Relaxed structures from a DFT study of one triplet O2 molecule in amorphous SiO2 of ordinary density, built by bond switching

They can include metastable forms, forms that only their symmetry keeps from distorting, and reference structures, such as a clean host or a free molecule. Many lattices were held, and may come from another functional. Learned potentials proposed many of the starting structures, and made any amorphous part.

A cell of the film with one added O2 (74 O and 36 Si atoms, net moment 2 μB), relaxed in r2SCAN+rVV10:
110
Lattice="11.4902 0.0023 0.0494 0.0017 11.7105 0.0344 0.0495 0.0341 11.5699" pbc="T T T"
O 4.941 4.181 0.232
O 2.566 5.845 0.21
Si 6.062 7.613 0.225
O 0.737 7.677 0.258
Si 1.251 2.069 0.361
Si 4.33 2.678 0.388
O 2.743 2.657 0.645
O 1.249 0.514 0.836
O 4.154 11.088 0.782
Si 8.146 4.197 1.148
O 5.092 6.683 1.119
O 0.203 3.009 1.174
Si 1.549 6.62 1.215
O 7.065 8.408 1.171
Si 6.816 1.521 1.446
Si 5.331 5.14 1.49
O 5.26 2.031 1.587
O 7.951 2.659 1.563
O 9.618 4.695 1.566
O 4.831 10.593 1.673
O 6.92 5.012 1.846
O 0.592 5.522 1.928
Si 11.086 4.25 2.092
O 9.263 9.252 2.06
O 2.395 7.474 2.324
Si 1.198 11.533 2.326
Si 7.809 8.718 2.543
O 2.112 10.19 2.506
O 11.148 11.069 2.614
O 7.156 0.541 2.659
O 4.349 4.697 2.668
O 0.158 8.475 2.829
Si 10.525 9.614 2.974
Si 1.731 8.722 3.124
O 1.678 0.984 3.297
O 7.874 7.415 3.498
O 7.075 9.823 3.451
O 10.879 3.801 3.643
Si 7.157 11.329 4.008
O 3.391 2.795 4.229
Si 4.186 4.196 4.182
O 10.068 9.619 4.512
Si 2.431 1.562 4.597
O 8.351 3.755 4.562
O 1.964 8.744 4.716
O 5.672 4.019 4.784
Si 9.925 3.61 4.945
O 3.306 5.343 4.887
O 5.828 11.591 4.879
O 8.481 11.591 4.926
O 9.822 6.881 5.088
Si 8.218 7.155 5.053
O 3.276 0.362 5.248
Si 7.107 4.312 5.454
Si 9.802 10.83 5.529
O 1.3 2.048 5.644
O 7.349 5.906 5.607
O 10.131 2.188 5.65
O 0.883 6.229 5.668
O 4.171 9.615 5.668
Si 4.534 11.2 5.746
O 11.177 11.656 5.73
O 7.831 8.396 6.018
O 10.358 4.619 6.136
Si 2.409 5.888 6.104
Si 10.818 6.161 6.138
Si 2.818 8.818 6.094
Si 11.408 1.441 6.276
O 3.079 7.292 6.591
O 7.119 3.575 6.896
O 9.555 10.164 6.974
O 2.398 4.721 7.216
Si 8.262 9.267 7.314
O 2.051 9.598 7.305
O 4.805 11.496 7.316
O 10.586 6.826 7.592
O 7.137 10.356 7.638
O 4.63 3.359 7.711
O 11.453 1.514 7.897
Si 6.177 3.37 8.191
Si 3.132 3.682 8.219
O 2.414 2.25 8.311
Si 5.693 10.558 8.288
O 5.088 9.057 8.452
O 8.595 8.319 8.566
Si 9.532 7.024 8.804
Si 1.19 1.389 8.914
O 8.591 5.733 8.935
Si 1.756 9.941 8.875
O 6.647 2.011 8.96
O 1.562 11.527 9.059
O 6.281 4.633 9.191
O 0.498 9.092 9.459
O 1.385 6.559 9.569
O 3.069 4.436 9.656
O 3.95 6.936 9.665
Si 4.282 8.519 9.746
O 5.776 11.319 9.7
O 2.969 9.448 9.839
Si 7.441 5.377 10.011
Si 6.048 1.109 10.175
Si 2.772 5.936 10.164
O 10.357 7.201 10.178
Si 0.401 7.673 10.253
O 0.863 2.036 10.366
O 4.664 1.854 10.61
O 6.907 6.728 10.722
O 5.201 8.739 11.047
O 8.057 4.379 11.115
O 6.983 0.965 11.498

A cell of the film with one added O2 (74 O and 36 Si atoms, net moment 2 μB), relaxed in r2SCAN+rVV10:
110
Lattice="11.4902 0.0023 0.0494 0.0017 11.7105 0.0344 0.0495 0.0341 11.5699" pbc="T T T"
O 4.952 4.156 0.234
O 2.555 5.831 0.209
Si 6.056 7.624 0.217
O 0.727 7.666 0.273
Si 1.242 2.064 0.352
Si 4.308 2.668 0.389
O 2.72 2.69 0.631
O 1.302 0.507 0.819
O 5.075 6.671 1.072
O 0.177 2.977 1.175
Si 8.119 4.208 1.152
Si 1.537 6.597 1.218
O 7.073 8.389 1.174
Si 6.78 1.527 1.459
Si 5.32 5.141 1.48
O 5.21 1.999 1.595
O 7.899 2.679 1.585
O 9.602 4.682 1.558
O 6.907 5.041 1.855
O 0.577 5.495 1.916
O 9.314 9.229 2.006
Si 11.068 4.228 2.083
O 2.387 7.432 2.333
Si 1.253 11.51 2.301
Si 7.863 8.713 2.516
O 2.167 10.164 2.465
O 11.198 11.056 2.579
O 7.124 0.552 2.671
O 4.332 4.706 2.659
O 0.187 8.474 2.848
Si 10.554 9.613 2.945
Si 1.765 8.711 3.117
O 1.722 0.947 3.293
O 4.771 8.427 3.305
O 7.158 9.836 3.423
O 7.931 7.419 3.482
O 10.866 3.789 3.635
O 5.061 7.472 4.015
Si 7.169 11.328 4.011
O 3.404 2.786 4.217
Si 4.18 4.197 4.172
O 10.051 9.644 4.469
Si 2.448 1.553 4.594
O 8.344 3.75 4.561
O 2.002 8.757 4.711
O 5.67 4.037 4.772
Si 9.918 3.605 4.94
O 3.287 5.324 4.89
O 5.834 11.538 4.884
O 8.483 11.616 4.935
Si 8.227 7.167 5.048
O 9.831 6.911 5.119
O 3.296 0.375 5.279
Si 7.103 4.322 5.449
Si 9.804 10.835 5.512
O 1.302 2.045 5.623
O 10.131 2.186 5.645
O 7.361 5.913 5.595
O 0.881 6.237 5.661
O 11.183 11.655 5.717
O 4.164 9.628 5.755
Si 4.546 11.206 5.782
O 7.81 8.408 6.001
O 10.355 4.621 6.123
Si 2.401 5.884 6.104
Si 10.823 6.16 6.146
Si 2.807 8.816 6.118
Si 11.412 1.441 6.261
O 3.076 7.284 6.596
O 7.106 3.586 6.892
O 9.565 10.148 6.947
O 2.374 4.719 7.219
Si 8.268 9.262 7.301
O 2.008 9.575 7.319
O 4.844 11.528 7.342
O 10.609 6.796 7.615
O 4.619 3.368 7.701
O 7.155 10.353 7.655
O 11.454 1.521 7.881
Si 6.163 3.385 8.187
Si 3.123 3.688 8.218
O 2.409 2.255 8.32
Si 5.715 10.566 8.307
O 8.61 8.304 8.543
O 5.093 9.073 8.479
Si 9.539 7.009 8.808
Si 1.18 1.392 8.909
O 8.59 5.723 8.938
Si 1.735 9.941 8.887
O 6.627 2.034 8.972
O 1.545 11.53 9.052
O 6.263 4.655 9.179
O 0.481 9.1 9.49
O 3.078 4.453 9.649
O 1.385 6.572 9.573
O 3.947 6.961 9.689
O 5.802 11.322 9.72
Si 4.276 8.546 9.771
O 2.958 9.467 9.846
Si 7.425 5.392 10.006
Si 6.04 1.12 10.184
Si 2.771 5.948 10.167
O 10.349 7.194 10.189
Si 0.391 7.672 10.267
O 0.842 2.032 10.362
O 4.637 1.829 10.62
O 6.9 6.758 10.694
O 8.021 4.393 11.121
O 5.188 8.775 11.079
O 6.974 0.991 11.508

A cell of the film with one added O2 (74 O and 36 Si atoms, net moment 2 μB), relaxed in r2SCAN+rVV10:
110
Lattice="11.4902 0.0023 0.0494 0.0017 11.7105 0.0344 0.0495 0.0341 11.5699" pbc="T T T"
O 2.622 5.818 0.225
Si 6.11 7.605 0.248
O 5.017 4.153 0.259
O 0.802 7.659 0.27
Si 1.312 2.057 0.373
Si 4.384 2.658 0.406
O 2.796 2.669 0.648
O 1.354 0.501 0.845
O 5.148 6.667 1.141
O 0.256 2.98 1.195
Si 8.189 4.183 1.177
Si 1.607 6.595 1.228
O 7.138 8.385 1.18
Si 6.857 1.5 1.472
Si 5.389 5.125 1.514
O 5.291 1.984 1.607
O 7.979 2.649 1.603
O 9.67 4.667 1.579
O 6.976 5.009 1.883
O 0.642 5.5 1.935
Si 11.139 4.226 2.104
O 9.33 9.261 2.07
O 2.459 7.442 2.338
Si 1.299 11.511 2.329
Si 7.881 8.707 2.55
O 2.218 10.167 2.491
O 11.246 11.054 2.617
O 7.197 0.513 2.677
O 4.4 4.676 2.685
O 0.237 8.47 2.826
Si 10.604 9.608 2.977
Si 1.812 8.707 3.122
O 1.771 0.952 3.316
O 7.962 7.404 3.504
O 7.123 9.8 3.454
O 10.934 3.783 3.657
Si 7.212 11.3 4.027
Si 4.243 4.185 4.202
O 3.448 2.786 4.26
O 10.149 9.605 4.516
Si 2.497 1.545 4.624
O 8.407 3.742 4.577
O 2.036 8.737 4.718
O 5.731 4.01 4.801
O 3.37 5.34 4.904
O 5.894 11.565 4.911
O 8.544 11.558 4.936
Si 9.98 3.591 4.958
O 9.885 6.872 5.119
Si 8.283 7.146 5.064
O 3.346 0.359 5.295
Si 7.165 4.304 5.47
Si 9.868 10.804 5.542
O 7.411 5.898 5.616
O 1.352 2.03 5.655
O 10.183 2.167 5.659
O 0.941 6.213 5.683
O 4.231 9.603 5.699
O 11.237 11.639 5.75
Si 4.6 11.185 5.783
O 7.885 8.392 6.018
O 10.418 4.598 6.149
Si 2.468 5.877 6.12
Si 2.872 8.808 6.106
Si 10.88 6.139 6.16
Si 11.46 1.426 6.289
O 3.13 7.283 6.611
O 7.177 3.569 6.914
O 9.625 10.132 6.984
O 2.458 4.705 7.228
Si 8.325 9.244 7.324
O 2.098 9.589 7.312
O 4.876 11.476 7.353
O 10.652 6.786 7.622
O 4.687 3.336 7.723
O 7.209 10.338 7.662
O 11.5 1.509 7.91
Si 6.233 3.359 8.206
Si 3.19 3.667 8.232
O 2.464 2.24 8.329
Si 5.769 10.538 8.32
O 5.167 9.038 8.496
O 8.647 8.278 8.564
Si 9.591 6.994 8.826
Si 1.236 1.379 8.928
Si 1.808 9.931 8.883
O 6.703 2.003 8.981
O 8.649 5.704 8.972
O 1.601 11.516 9.067
O 6.327 4.623 9.204
O 0.556 9.074 9.471
O 1.442 6.539 9.582
O 3.141 4.428 9.665
O 4.004 6.937 9.698
O 5.858 11.302 9.73
Si 4.337 8.52 9.783
O 3.026 9.453 9.846
Si 7.482 5.366 10.035
Si 6.111 1.097 10.196
Si 2.831 5.923 10.18
O 10.413 7.191 10.198
Si 0.46 7.656 10.266
O 9.317 10.777 10.288
O 0.912 2.023 10.382
O 4.717 1.824 10.633
O 6.941 6.724 10.728
O 10.209 11.367 10.885
O 8.085 4.368 11.147
O 5.235 8.745 11.101
O 7.047 0.964 11.52

A cell of the film with one added O2 (74 O and 36 Si atoms, net moment 2 μB), relaxed in r2SCAN+rVV10:
110
Lattice="11.6134 0.1651 0.2211 0.1657 11.8812 -0.0289 0.2211 -0.0281 11.6669" pbc="T T T"
Si 5.824 10.798 0.424
O 10.485 6.24 0.663
Si 11.547 2.875 1.027
Si 1.105 9.699 0.95
Si 9.494 5.063 1.108
O 11.648 8.652 1.063
O 7.25 11.098 1.114
O 11.176 1.324 1.249
O 4.481 2.24 1.182
O 6.398 4.387 1.487
O 2.492 9.097 1.46
O 1.321 3.052 1.569
O 10.39 3.828 1.646
O 4.805 10.312 1.564
O 0.625 10.786 2.04
O 9.694 11.327 1.984
O 8.537 5.668 2.277
Si 8.155 11.636 2.321
Si 10.915 0.185 2.357
Si 3.768 9.384 2.384
O 7.814 1.358 2.53
O 4.341 7.895 2.68
Si 4.244 2.1 2.762
Si 7.15 4.991 2.792
O 3.379 0.755 3.017
Si 1.76 3.55 3.049
O 1.508 5.134 3.164
O 3.35 3.352 3.252
O 6.147 6.018 3.506
O 6.583 8.593 3.553
O 5.584 2.038 3.659
O 11.512 7.337 3.717
O 7.762 10.893 3.718
O 10.901 0.849 3.828
Si 7.191 2.186 3.782
O 7.554 3.756 3.754
Si 5.469 7.458 3.75
O 9.142 8.639 3.837
O 3.394 10.172 3.774
O 0.944 2.683 4.162
Si 1.044 6.253 4.214
Si 7.767 9.378 4.279
Si 3.219 11.712 4.279
Si 10.182 7.683 4.582
Si 0.36 1.254 4.68
O 2.24 7.204 4.734
O 1.556 0.167 4.838
O 7.851 1.544 5.101
O 9.541 6.247 5.079
O 4.824 7.499 5.229
O 4.084 0.245 5.48
O 0.38 5.47 5.48
Si 3.368 7.297 5.895
O 10.685 8.457 5.921
O 7.498 9.292 5.872
Si 10.455 5.498 6.223
O 11.188 1.612 6.3
O 10.076 3.98 6.489
O 6.78 4.551 6.499
O 3.344 5.855 6.644
Si 7.68 1.159 6.659
Si 4.839 0.377 6.897
O 3.109 8.544 6.918
O 6.099 1.421 6.953
O 8.127 11.491 7.021
O 5.602 10.778 7.149
Si 10.277 2.567 7.244
O 7.535 5.199 7.211
Si 7.126 10.214 7.151
Si 10.848 7.944 7.445
O 8.779 1.997 7.494
O 10.335 6.403 7.569
O 0.783 7.819 7.646
O 4.084 3.591 7.883
O 3.823 0.928 8.025
Si 3.81 5.176 8.024
Si 2.045 8.685 8.143
O 9.966 8.928 8.354
O 5.147 5.958 8.52
O 7.249 9.382 8.508
O 1.562 10.186 8.542
O 11.021 2.74 8.662
Si 3.583 2.337 8.792
O 2.005 2.563 8.958
O 2.687 5.425 9.185
Si 0.555 2.143 9.491
O 2.672 8.051 9.489
O 0.583 0.55 9.698
Si 0.809 10.848 9.835
Si 10.152 9.1 9.948
Si 5.633 6.21 10.048
Si 7.223 8.861 10.026
O 6.781 7.322 10.065
O 4.344 2.332 10.222
O 10.886 10.507 10.214
Si 2.795 6.636 10.27
O 11.104 7.869 10.398
O 6.297 4.864 10.594
O 8.709 9.035 10.654
O 0.277 2.914 10.884
O 4.293 6.583 10.917
O 6.184 9.648 10.955
O 1.572 10.405 11.191
O 5.383 0.207 11.335
O 6.796 2.474 11.31
O 1.585 6.501 11.329
Si 5.305 1.809 11.411
O 8.728 4.435 11.607
Si 7.151 4.023 11.653
Si 11.728 7.316 11.785

A cell of the film with one added O2 (74 O and 36 Si atoms, net moment 2 μB), relaxed in r2SCAN+rVV10:
110
Lattice="11.6134 0.1651 0.2211 0.1657 11.8812 -0.0289 0.2211 -0.0281 11.6669" pbc="T T T"
Si 5.772 10.813 0.451
O 10.479 6.248 0.676
Si 11.532 2.91 1.002
O 11.613 8.671 1.046
Si 1.073 9.711 0.952
Si 9.486 5.08 1.136
O 7.169 11.13 1.181
O 11.217 1.359 1.285
O 4.551 2.202 1.283
O 1.339 3.159 1.442
O 2.434 9.092 1.507
O 6.415 4.37 1.561
O 4.718 10.347 1.568
O 10.377 3.837 1.664
O 9.619 11.41 1.918
O 0.551 10.783 2.033
Si 10.859 0.198 2.34
O 8.545 5.679 2.321
Si 3.716 9.406 2.414
Si 8.099 11.695 2.352
O 7.726 1.412 2.584
O 4.322 7.929 2.7
Si 4.235 2.127 2.849
Si 7.157 5.017 2.851
Si 1.711 3.577 2.964
O 3.386 0.778 3.113
O 3.292 3.38 3.232
O 1.441 5.149 3.168
O 6.153 6.074 3.517
O 6.561 8.658 3.569
O 11.491 7.38 3.747
O 10.795 0.786 3.839
O 5.539 2.121 3.804
Si 5.462 7.507 3.763
O 3.341 10.188 3.808
O 7.763 10.948 3.761
Si 7.156 2.234 3.867
O 7.536 3.805 3.854
O 9.125 8.699 3.861
O 0.82 2.649 3.96
Si 1.001 6.261 4.235
Si 7.748 9.429 4.309
Si 3.172 11.719 4.344
Si 0.279 1.262 4.618
Si 10.159 7.737 4.607
O 1.489 0.197 4.832
O 2.23 7.154 4.78
O 9.481 6.318 5.104
O 7.846 1.564 5.156
O 4.814 7.537 5.239
O 0.299 5.494 5.488
O 4.004 0.199 5.591
Si 3.375 7.286 5.921
O 10.669 8.507 5.946
O 7.467 9.326 5.9
O 2.681 2.703 5.982
O 11.132 1.703 6.232
Si 10.378 5.55 6.247
O 1.844 3.485 6.415
O 9.963 4.045 6.538
Si 7.665 1.162 6.71
O 3.429 5.852 6.687
O 3.094 8.535 6.938
Si 4.811 0.38 6.977
O 6.077 1.421 6.978
O 8.106 11.495 7.086
Si 10.242 2.613 7.234
Si 7.105 10.217 7.205
O 5.583 10.787 7.238
O 8.772 1.997 7.541
Si 10.825 7.992 7.469
O 10.281 6.462 7.59
O 0.762 7.839 7.67
O 4.186 3.628 8.031
O 3.845 0.964 8.135
Si 3.89 5.212 8.09
Si 2.032 8.7 8.158
O 9.959 8.992 8.377
O 7.23 9.349 8.543
O 1.563 10.208 8.545
O 11.068 2.763 8.608
O 5.22 6.013 8.576
Si 3.615 2.377 8.903
O 2.034 2.615 9.049
O 2.735 5.473 9.214
Si 0.557 2.17 9.482
O 2.658 8.09 9.516
O 0.601 0.575 9.688
Si 0.827 10.875 9.846
Si 10.15 9.142 9.974
Si 5.654 6.247 10.124
Si 7.227 8.879 10.08
O 6.833 7.327 10.179
O 10.907 10.533 10.249
O 4.326 2.375 10.349
Si 2.804 6.681 10.301
O 11.071 7.876 10.398
O 6.253 4.879 10.69
O 8.711 9.109 10.689
O 4.299 6.655 10.956
O 6.167 9.655 10.995
O 11.788 3.093 11.076
O 1.589 10.429 11.205
O 5.366 0.217 11.335
O 1.575 6.525 11.335
O 6.808 2.482 11.355
Si 5.322 1.814 11.485
O 8.712 4.463 11.639
Si 7.143 4.032 11.714
Si 11.71 7.327 11.781

A cell of the film with one added O2 (74 O and 36 Si atoms, net moment 2 μB), relaxed in r2SCAN+rVV10:
110
Lattice="11.6134 0.1651 0.2211 0.1657 11.8812 -0.0289 0.2211 -0.0281 11.6669" pbc="T T T"
Si 5.82 10.798 0.382
O 10.468 6.252 0.605
Si 1.131 9.65 0.938
Si 11.636 2.866 0.979
Si 9.53 5.04 1.085
O 11.652 8.624 1.05
O 7.236 11.13 1.078
O 11.248 1.322 1.209
O 4.476 2.255 1.175
O 1.4 3.049 1.533
O 2.492 9.029 1.488
O 4.81 10.254 1.506
O 10.482 3.833 1.581
O 6.44 4.315 1.55
O 9.713 11.35 1.881
O 0.64 10.765 1.991
Si 10.941 0.176 2.294
O 8.597 5.612 2.289
Si 8.182 11.654 2.26
Si 3.791 9.343 2.368
O 7.853 1.377 2.498
O 4.37 7.858 2.67
Si 4.27 2.089 2.758
Si 7.207 4.96 2.827
O 3.408 0.737 2.998
Si 1.796 3.536 3.03
O 1.527 5.114 3.161
O 3.381 3.334 3.276
O 6.224 6.028 3.506
O 6.592 8.622 3.51
O 5.619 2.008 3.639
O 11.567 7.336 3.696
Si 5.516 7.455 3.733
O 9.156 8.604 3.734
O 3.427 10.154 3.749
O 7.825 10.893 3.655
O 10.909 0.82 3.773
Si 7.225 2.164 3.774
O 7.58 3.74 3.823
O 0.95 2.662 4.109
Si 1.077 6.239 4.211
Si 7.81 9.378 4.21
Si 3.232 11.692 4.254
Si 10.206 7.682 4.511
Si 0.363 1.236 4.625
O 2.297 7.157 4.726
O 1.56 0.15 4.795
O 9.577 6.238 5.008
O 7.889 1.477 5.068
O 4.88 7.495 5.215
O 4.08 0.226 5.47
O 0.393 5.483 5.485
O 10.664 8.529 5.827
O 7.564 9.296 5.808
Si 3.429 7.277 5.881
O 11.171 1.63 6.224
Si 10.457 5.531 6.204
Si 7.708 1.128 6.632
O 10.111 4.029 6.597
O 3.432 5.854 6.664
Si 4.869 0.348 6.868
O 6.126 1.394 6.905
O 3.145 8.539 6.878
O 8.161 11.469 7.027
Si 7.167 10.183 7.104
O 5.642 10.748 7.097
Si 10.293 2.549 7.23
Si 10.841 8.037 7.354
O 8.785 2 7.455
O 10.253 6.53 7.469
O 0.784 7.837 7.534
O 4.185 3.571 7.856
O 3.882 0.902 8.02
Si 3.923 5.156 8.027
Si 2.056 8.662 8.079
O 10.033 9.045 8.304
O 7.271 9.307 8.439
O 5.266 5.927 8.531
O 1.599 10.16 8.505
Si 3.625 2.329 8.749
O 11.044 2.555 8.652
O 2.038 2.574 8.825
O 2.808 5.373 9.2
O 11.668 5.218 9.327
Si 0.644 2.089 9.45
O 2.66 7.998 9.415
O 0.789 0.519 9.738
O 10.499 5.098 9.668
Si 0.903 10.817 9.829
Si 10.203 9.164 9.907
Si 7.265 8.869 9.985
Si 5.681 6.226 10.075
O 6.846 7.325 10.107
O 4.315 2.337 10.215
Si 2.827 6.621 10.244
O 10.954 10.556 10.213
O 11.136 7.915 10.355
O 8.751 9.095 10.593
O 6.29 4.888 10.693
O 0.39 2.88 10.837
O 4.325 6.65 10.896
O 6.221 9.689 10.878
O 1.655 10.305 11.165
O 5.334 0.208 11.328
O 6.776 2.462 11.297
O 1.593 6.491 11.281
Si 5.279 1.811 11.401
O 8.731 4.382 11.632
Si 7.152 3.992 11.696
Si 11.735 7.316 11.739

A cell of the film with one added O2 (74 O and 36 Si atoms, net moment 2 μB), relaxed in r2SCAN+rVV10:
110
Lattice="12.2998 -0.1893 0.2126 -0.1886 11.4573 0.0332 0.2144 0.0324 11.7593" pbc="T T T"
Si 1.771 5.139 0.378
O 5.414 11.352 0.375
O 2.45 6.593 0.572
O 6.716 9.031 0.64
O 8.17 -0.078 0.714
Si 9.782 -0.113 0.746
O 10.017 9.814 0.99
O 0.315 5.036 1.122
Si 6.115 7.583 1.086
Si 6.618 10.592 1.111
O 2.78 4.09 1.154
Si 10.531 8.305 1.155
O 4.604 7.783 1.615
Si 1.132 9.261 1.585
O 10.363 0.745 1.95
Si 3.156 7.163 1.924
O 11.982 8.356 1.871
O 9.549 7.505 2.144
O 1.177 10.78 2.166
O 6.997 6.995 2.306
O 2.202 8.371 2.421
O 6.264 10.641 2.683
O 11.302 3.002 2.785
Si 2.871 4.332 2.777
Si 12.25 4.293 2.825
O 3.279 5.908 2.971
Si 8.284 7.51 3.146
Si 10.938 1.494 3.232
O 1.358 4.073 3.311
Si 1.254 0.018 3.603
O 3.777 3.302 3.624
O 11.588 5.442 3.747
O 8.013 9.004 3.737
O 12.213 0.726 3.851
O 2.492 1 3.971
Si 6.855 10.087 4.079
O 9.767 1.511 4.316
O 8.549 6.53 4.386
Si 3.217 2.238 4.737
O 0.624 7.583 4.681
O 0.998 10.234 4.662
O 7.514 11.342 4.845
O 5.651 9.364 4.901
O 3.026 8.504 5.14
Si 12.034 6.083 5.173
Si 8.519 1.203 5.258
O 7.589 2.546 5.289
Si 1.428 8.826 5.319
O 4.487 1.687 5.597
O 2.193 3 5.739
O 0.593 5.192 5.808
Si 4.32 9.213 5.812
Si 9.096 6.29 5.885
O 10.694 6.523 5.969
O 8.823 4.734 6.237
O 3.766 10.677 6.192
Si 7.604 3.694 6.436
Si 1.123 3.877 6.569
O 6.246 4.543 6.557
Si 4.616 0.552 6.753
O 9.113 0.986 6.754
O 8.34 7.308 6.9
O 0.988 8.955 6.868
O 6.15 0.213 7.214
O 12.148 2.737 7.174
O 4.693 8.431 7.181
O 4.306 5.862 7.51
O 7.737 2.935 7.868
Si 5.376 4.734 7.908
O 7.636 9.648 7.939
O 3.734 0.971 8.042
O 1.807 4.339 7.97
Si 8.741 1.706 8.165
Si 4.042 7.31 8.161
O 4.668 3.355 8.266
O 2.463 7.406 8.345
Si 8.286 8.187 8.259
Si 1.284 8.488 8.375
Si 6.796 10.934 8.459
Si 11.625 2.216 8.618
O 11.968 0.649 8.826
O 10.041 2.371 8.823
O 9.761 8.206 8.895
O 8.025 0.565 9.058
Si 4.038 2.157 9.107
O 6.186 5.227 9.238
O 1.797 9.777 9.198
O 12.294 7.581 9.254
O 9.845 5.255 9.445
O 7.39 7.52 9.402
Si 1.596 3.793 9.478
O 4.771 7.402 9.608
O 5.742 10.561 9.633
O 2.657 2.609 9.795
O 12.378 3.05 9.795
Si 10.992 8.274 9.92
Si 6.173 6.669 9.988
O 11.326 9.829 10.04
O 5.113 1.598 10.181
Si 11.867 -0.099 10.254
O 9.192 4.94 10.432
O 1.836 4.945 10.565
Si 1.954 10.458 10.648
Si 5.132 0.047 10.664
O 1.008 0.155 10.787
O 3.416 11.057 10.812
O 10.666 0.515 11.153
O 10.745 7.677 11.418
O 6.333 6.59 11.591
O 1.743 9.337 11.783

A cell of the film with one added O2 (74 O and 36 Si atoms, net moment 2 μB), relaxed in r2SCAN+rVV10:
110
Lattice="12.2998 -0.1893 0.2126 -0.1886 11.4573 0.0332 0.2144 0.0324 11.7593" pbc="T T T"
Si 1.789 5.141 0.37
O 5.405 11.356 0.358
O 2.458 6.599 0.566
O 6.716 9.044 0.628
O 8.166 -0.065 0.712
Si 9.779 -0.107 0.722
O 10.012 9.819 0.959
O 0.332 5.03 1.111
Si 6.12 7.59 1.062
Si 10.555 8.323 1.149
Si 6.611 10.604 1.1
O 2.803 4.098 1.151
O 4.616 7.787 1.609
Si 1.156 9.284 1.573
O 10.385 0.75 1.917
Si 3.165 7.172 1.917
O 11.996 8.403 1.882
O 9.573 7.514 2.13
O 1.219 10.808 2.139
O 7.02 6.987 2.261
O 2.218 8.387 2.411
O 6.248 10.657 2.672
O 11.316 3 2.777
Si 2.887 4.343 2.773
Si 12.265 4.29 2.814
O 3.283 5.921 2.968
Si 8.294 7.518 3.113
Si 10.949 1.489 3.21
O 1.373 4.074 3.303
Si 1.279 0.034 3.58
O 3.798 3.321 3.624
O 11.601 5.443 3.731
O 8.003 9.013 3.686
O 12.223 0.72 3.832
O 2.503 1.025 3.958
Si 6.854 10.093 4.058
O 9.772 1.499 4.288
O 8.553 6.545 4.36
O 1.036 10.241 4.629
Si 3.235 2.253 4.732
O 0.629 7.594 4.657
O 7.515 11.345 4.83
O 5.665 9.356 4.89
O 3.04 8.496 5.127
Si 8.523 1.208 5.234
Si 12.043 6.092 5.154
O 7.599 2.557 5.255
Si 1.444 8.831 5.292
O 10.302 9.813 5.452
O 4.503 1.689 5.587
O 2.213 3.016 5.736
O 0.608 5.209 5.795
Si 4.332 9.208 5.8
Si 9.1 6.306 5.858
O 10.7 6.53 5.947
O 8.82 4.751 6.212
O 3.782 10.675 6.169
Si 7.604 3.706 6.403
O 6.243 4.549 6.527
Si 1.136 3.894 6.558
O 10.585 9.94 6.637
Si 4.63 0.548 6.737
O 9.117 1.009 6.733
O 0.99 8.976 6.836
O 8.347 7.33 6.868
O 6.165 0.209 7.2
O 12.159 2.755 7.158
O 4.695 8.426 7.174
O 4.299 5.854 7.471
O 7.729 2.948 7.837
Si 5.369 4.73 7.877
O 7.685 9.672 7.939
O 3.743 0.96 8.024
O 1.815 4.354 7.963
Si 8.746 1.733 8.143
Si 4.02 7.295 8.129
O 4.665 3.347 8.23
Si 8.274 8.181 8.245
O 2.438 7.386 8.277
Si 1.274 8.483 8.336
Si 6.819 10.946 8.449
Si 11.626 2.237 8.6
O 11.952 0.665 8.796
O 10.042 2.415 8.795
O 9.721 8.091 8.94
O 8.036 0.592 9.042
Si 4.042 2.153 9.082
O 6.162 5.222 9.219
O 12.284 7.579 9.215
O 1.802 9.753 9.178
O 7.301 7.544 9.336
Si 1.606 3.797 9.466
O 4.707 7.372 9.598
O 5.761 10.568 9.619
O 2.66 2.603 9.771
O 12.386 3.057 9.781
Si 10.987 8.258 9.904
O 11.271 9.83 9.947
Si 6.127 6.668 9.961
Si 11.842 -0.11 10.208
O 5.119 1.602 10.158
Si 5.133 0.05 10.642
O 1.859 4.941 10.559
Si 1.954 10.448 10.62
O 0.982 0.12 10.748
O 3.412 11.065 10.772
O 10.652 0.507 11.118
O 10.806 7.688 11.419
O 6.321 6.605 11.561
O 1.759 9.338 11.769
